Relaxed structures from a DFT study of gaseous SiH2FBr; name: bromofluorosilane

They can include metastable forms and fragments. An ion may have rearranged or come apart. Learned potentials proposed many of the starting structures.

The neutral form of SiH2FBr (1 Br, 1 F, 2 H and 1 Si atoms, singlet), relaxed in ωB97X-D3(BJ):
5
pbc="F F F"
Si 0.12 -0.04 -0.082
H 0.497 -1.461 -0.002
H 0.163 0.498 -1.452
F 1.131 0.801 0.821
Br -1.911 0.202 0.714

The cation of SiH2FBr (1 Br, 1 F, 2 H and 1 Si atoms, charge +1, doublet), relaxed in ωB97X-D3(BJ):
5
pbc="F F F"
Si 0.272 -0.067 -0.149
H 0.345 -1.519 0.052
H 0.014 0.522 -1.468
F 1.243 0.761 0.749
Br -1.874 0.303 0.816

The anion of SiH2FBr (1 Br, 1 F, 2 H and 1 Si atoms, charge -1, doublet), relaxed in ωB97X-D3(BJ):
5
pbc="F F F"
Si 0.283 0.045 0.147
H -0.012 -1.316 -0.4
H -0.155 1.068 -0.853
F 1.948 0.086 -0.159
Br -2.065 0.116 1.265
